Relaxed structures: R-3m CdCN2(01-12) on I-42m Zr3GeO8(001)

4 cells of CdCN2(01-12) on 3 of Zr3GeO8(001), with [2-1-10] along [110]; the film is strained by +0.8% and +0.2% in the plane and +0.1% along its normal. The learned potential PET-MAD placed the film on the substrate, for up to three pairs of terminations. DFT then relaxed up to 6 Å on each side of the interface, with the rest of the substrate held and the rest of the film rigid, and the same atoms of each slab alone.

The strained slab of R-3m CdCN2(01-12) alone (28 C, 28 Cd and 56 N atoms), relaxed in r2SCAN+rVV10:
112
Lattice="5.0088 5.0088 0 -10.0177 5.0088 0 0 0 30.72" pbc="T T F"
N -1.986 4.453 6.623
N -8.247 5.706 6.623
N 0.519 6.958 6.623
N -5.742 8.21 6.623
C -1.154 3.622 6.939
C -7.415 4.874 6.939
C 1.351 6.127 6.939
C -4.91 7.379 6.939
Cd -0.475 0.439 7.027
Cd 2.029 2.944 7.027
Cd -4.232 4.196 7.027
Cd -1.727 6.7 7.027
N -0.308 2.776 7.277
N -6.569 4.028 7.277
N 2.197 5.281 7.277
N -4.064 6.533 7.277
N -0.38 0.34 9.347
N 2.124 2.845 9.347
N -4.137 4.097 9.347
N -1.633 6.601 9.347
Cd -0.192 2.66 9.699
Cd -6.453 3.912 9.699
Cd 2.312 5.164 9.699
Cd -3.949 6.417 9.699
C -3.322 3.284 9.767
C -0.818 5.788 9.767
C -7.079 7.04 9.767
C -4.574 9.545 9.767
N -2.503 2.467 10.183
N 0.001 4.971 10.183
N -6.26 6.223 10.183
N -3.755 8.728 10.183
N 0.013 2.398 12.012
N -6.248 3.65 12.012
N 2.517 4.902 12.012
N -3.744 6.154 12.012
C 0.844 1.659 12.532
Cd -2.289 2.293 12.532
C -5.417 2.912 12.532
C 3.348 4.164 12.532
Cd 0.216 4.797 12.532
C -2.913 5.416 12.532
Cd -6.045 6.049 12.532
Cd -3.541 8.554 12.532
N -2.083 4.674 13.05
N -8.344 5.926 13.05
N 0.422 7.178 13.05
N -5.839 8.431 13.05
N -2.083 1.989 14.837
N 0.422 4.493 14.837
N -5.839 5.745 14.837
N -3.335 8.25 14.837
C -1.252 1.25 15.357
C 1.253 3.755 15.357
Cd -1.88 4.388 15.357
C -5.008 5.007 15.357
Cd -8.141 5.641 15.357
Cd 0.625 6.893 15.357
C -2.504 7.511 15.357
Cd -5.636 8.145 15.357
N -0.421 0.508 15.874
N 2.083 3.013 15.874
N -4.178 4.265 15.874
N -1.674 6.769 15.874
N -1.674 4.084 17.662
N -7.935 5.337 17.662
N 0.831 6.589 17.662
N -5.43 7.841 17.662
Cd -0.219 0.223 18.181
Cd 2.286 2.727 18.181
C -0.843 3.346 18.181
Cd -3.975 3.979 18.181
C -7.104 4.598 18.181
C 1.662 5.85 18.181
Cd -1.471 6.484 18.181
C -4.599 7.103 18.181
N -0.012 2.604 18.699
N -6.274 3.856 18.699
N 2.492 5.108 18.699
N -3.769 6.36 18.699
N -0.002 0.03 20.529
N 2.502 2.535 20.529
N -3.759 3.787 20.529
N -1.254 6.291 20.529
C -2.935 2.972 20.937
C -0.431 5.476 20.937
C -6.692 6.729 20.937
C -4.188 9.233 20.937
Cd 0.198 2.341 21.019
Cd -6.064 3.594 21.019
Cd 2.702 4.846 21.019
Cd -3.559 6.098 21.019
N -2.116 2.161 21.348
N 0.388 4.665 21.348
N -5.873 5.918 21.348
N -3.369 8.422 21.348
N 0.302 2.239 23.45
N -5.959 3.491 23.45
N 2.807 4.743 23.45
N -3.455 5.995 23.45
Cd -2.028 2.07 23.689
Cd 0.476 4.575 23.689
Cd -5.785 5.827 23.689
Cd -3.28 8.331 23.689
C 1.152 1.392 23.776
C -5.109 2.645 23.776
C 3.656 3.897 23.776
C -2.605 5.149 23.776
N -1.77 4.317 24.074
N -8.031 5.57 24.074
N 0.735 6.822 24.074
N -5.526 8.074 24.074

The interface (28 C, 28 Cd, 12 Ge, 56 N, 96 O and 36 Zr atoms), relaxed in r2SCAN+rVV10:
256
Lattice="5.0088 5.0088 0 -10.0177 5.0088 0 0 0 53.76" pbc="T T F"
O 1.163 1.177 7.09
O -6.179 3.853 7.091
O -1.17 3.853 7.091
O 3.839 3.853 7.091
O -3.845 6.186 7.09
O 1.163 6.186 7.09
Zr -5.014 2.514 8.049
Zr -0.005 2.514 8.049
Zr -7.52 5.018 8.048
Zr -2.511 5.018 8.048
Zr 2.498 5.018 8.048
Zr -5.014 7.523 8.049
O -1.504 1.508 8.94
O -3.507 3.511 8.939
O 1.502 3.511 8.939
O -6.513 6.516 8.94
O -1.504 6.516 8.94
O -3.507 8.52 8.939
O 1.074 1.077 9.766
O -6.082 3.934 9.766
O -1.073 3.934 9.766
O -3.935 6.085 9.766
O 1.074 6.085 9.766
O -6.082 8.943 9.766
Ge 0 0 10.677
Zr -2.505 2.506 10.652
Zr 2.503 2.506 10.652
Ge -5.009 5.009 10.677
Ge 0 5.009 10.677
Zr -2.505 7.514 10.652
O -1.079 1.078 11.589
O -3.929 3.932 11.589
O 1.079 3.932 11.589
O -6.087 6.087 11.589
O -1.079 6.087 11.589
O -3.929 8.941 11.589
O 1.519 1.519 12.332
O -6.528 3.49 12.332
O -1.519 3.49 12.332
O 3.49 3.49 12.332
O -3.49 6.528 12.332
O 1.519 6.528 12.332
Zr -5.009 2.504 13.284
Zr 0 2.504 13.284
Zr -7.513 5.009 13.284
Zr -2.504 5.009 13.284
Zr 2.504 5.009 13.284
Zr -5.009 7.513 13.284
O -0.986 0.986 14.235
O -4.023 4.023 14.235
O 0.985 4.023 14.235
O -5.994 5.994 14.235
O -0.986 5.994 14.235
O -4.023 9.032 14.235
O 1.435 1.435 14.96
O -6.444 3.573 14.96
O -1.435 3.573 14.96
O 3.573 3.573 14.96
O -3.573 6.444 14.96
O 1.435 6.444 14.96
Zr 0 0 15.897
Ge -2.504 2.504 15.897
Ge 2.504 2.504 15.897
Zr -5.009 5.009 15.897
Zr 0 5.009 15.897
Ge -2.504 7.513 15.897
O -1.435 1.435 16.834
O -3.573 3.573 16.834
O 1.435 3.573 16.834
O -6.444 6.444 16.834
O -1.435 6.444 16.834
O -3.573 8.582 16.834
O 0.986 0.985 17.559
O -5.994 4.023 17.559
O -0.986 4.023 17.559
O 4.023 4.023 17.559
O -4.023 5.994 17.559
O 0.985 5.994 17.559
Zr -5.009 2.504 18.511
Zr 0 2.504 18.511
Zr -7.513 5.009 18.511
Zr -2.504 5.009 18.511
Zr 2.504 5.009 18.511
Zr -5.009 7.513 18.511
O -1.519 1.519 19.463
O -3.49 3.49 19.463
O 1.519 3.49 19.463
O -6.528 6.528 19.463
O -1.519 6.528 19.463
O -3.49 8.499 19.463
O 1.069 1.069 20.188
O -6.078 3.94 20.188
O -1.069 3.94 20.188
O 3.94 3.94 20.188
O -3.94 6.078 20.188
O 1.069 6.078 20.188
Ge 0 0 21.124
Zr -2.504 2.504 21.124
Zr 2.504 2.504 21.124
Ge -5.009 5.009 21.124
Ge 0 5.009 21.124
Zr -2.504 7.513 21.124
O -1.079 1.081 22.021
O 1.077 3.934 22.028
O -1.074 6.088 22.027
O -3.927 8.948 22.03
O -3.956 3.953 22.09
O -6.073 6.067 22.071
O -1.542 3.493 22.807
O -8.482 6.515 22.793
O 1.512 6.543 22.809
O -6.514 8.476 22.784
O -6.532 3.47 22.854
O -3.482 6.523 22.851
Zr -0.024 2.477 23.69
Zr 2.492 4.997 23.685
Zr -7.497 5.012 23.756
Zr -2.549 4.993 23.796
Zr -5.043 7.453 23.761
Zr -0.01 7.517 23.793
O -0.931 0.891 24.559
O 1.028 3.946 24.585
O -0.919 5.896 24.611
O -3.973 8.948 24.623
O -5.918 5.88 24.719
O -3.987 3.953 24.793
O -6.405 8.531 25.445
O -1.33 3.454 25.49
O 1.52 6.304 25.489
O -8.582 6.371 25.461
O -3.48 6.318 25.649
O -6.353 3.444 25.667
Zr 0.058 4.913 26.233
Zr -4.983 9.936 26.205
Ge -2.38 2.343 26.424
Ge 2.466 2.506 26.373
Zr -4.965 4.92 26.56
Ge -2.421 7.388 26.638
O -1.218 1.205 27.146
O 1.388 3.643 27.152
O -6.478 6.431 27.224
O -3.679 8.617 27.237
O -1.2 6.177 27.28
O -3.407 3.369 27.404
N -4.076 6.018 28.413
N -6.208 4.018 28.486
C -3.272 5.574 29.229
C -5.592 3.297 29.268
N -0.361 3.057 29.385
Cd -6.21 6.654 29.386
Cd -3.639 9.215 29.359
N 2.138 5.468 29.474
C 0.528 2.251 29.559
Cd -2.592 2.715 29.558
C 3.068 4.697 29.556
Cd -0.124 5.282 29.657
N -5.984 8.928 29.683
N -8.579 6.441 29.777
N -4.963 2.561 30.018
N -2.454 5.121 30.016
N -6.072 6.386 31.645
N -3.532 8.868 31.581
N -2.4 2.596 31.942
N 0.087 5.103 31.998
C -5.318 5.577 32.192
Cd -8.419 6.22 32.178
C -2.791 8.066 32.16
Cd -5.896 8.72 32.155
C -1.557 1.791 32.305
Cd -4.714 2.428 32.28
C 0.947 4.305 32.333
Cd -2.234 4.922 32.275
N -0.702 0.98 32.677
N 1.817 3.501 32.681
N -4.576 4.773 32.738
N -2.065 7.273 32.739
N -1.975 4.673 34.526
N -8.236 5.926 34.526
N 0.53 7.178 34.526
N -5.731 8.43 34.526
Cd -0.519 0.812 35.045
Cd 1.985 3.316 35.045
C -1.144 3.935 35.045
Cd -4.276 4.569 35.045
C -7.405 5.187 35.045
C 1.361 6.44 35.045
Cd -1.772 7.073 35.045
C -4.9 7.692 35.045
N -0.313 3.193 35.563
N -6.574 4.445 35.563
N 2.191 5.697 35.563
N -4.07 6.95 35.563
N -0.313 0.508 37.351
N 2.191 3.012 37.351
N -4.07 4.265 37.351
N -1.566 6.769 37.351
Cd -0.11 2.907 37.87
C -3.239 3.526 37.87
Cd -6.372 4.16 37.87
C -9.5 4.778 37.87
Cd 2.394 5.412 37.87
C -0.735 6.031 37.87
Cd -3.867 6.664 37.87
C -6.996 7.283 37.87
N -2.409 2.784 38.388
N 0.096 5.289 38.388
N -6.165 6.541 38.388
N -3.661 9.045 38.388
N 0.096 2.603 40.176
N -6.166 3.856 40.176
N 2.6 5.108 40.176
N -3.661 6.36 40.176
C 0.927 1.865 40.695
Cd -2.206 2.498 40.695
C -5.335 3.117 40.695
C 3.431 4.37 40.695
Cd 0.298 5.003 40.695
C -2.83 5.622 40.695
Cd -5.963 6.255 40.695
Cd -3.458 8.76 40.695
N -4.504 2.375 41.213
N -2 4.88 41.213
N -8.261 6.132 41.213
N -5.756 8.636 41.213
N -1.989 2.306 43.042
N 0.515 4.81 43.042
N -5.746 6.063 43.042
N -3.242 8.567 43.042
C -1.166 1.491 43.45
C 1.338 3.996 43.45
Cd -1.79 4.617 43.533
C -4.923 5.248 43.45
Cd -8.051 5.87 43.533
Cd 0.715 7.122 43.533
C -2.418 7.752 43.45
Cd -5.546 8.374 43.533
N -0.347 0.68 43.861
N 2.157 3.185 43.861
N -4.104 4.437 43.861
N -1.599 6.941 43.861
N -1.685 4.514 45.964
N -7.946 5.767 45.964
N 0.819 7.019 45.964
N -5.442 8.271 45.964
Cd -0.259 0.589 46.203
Cd 2.246 3.094 46.203
Cd -4.016 4.346 46.203
Cd -1.511 6.851 46.203
C -0.835 3.668 46.289
C -7.096 4.92 46.289
C 1.669 6.173 46.289
C -4.592 7.425 46.289
N 0 2.837 46.588
N -6.261 4.089 46.588
N 2.504 5.341 46.588
N -3.757 6.593 46.588
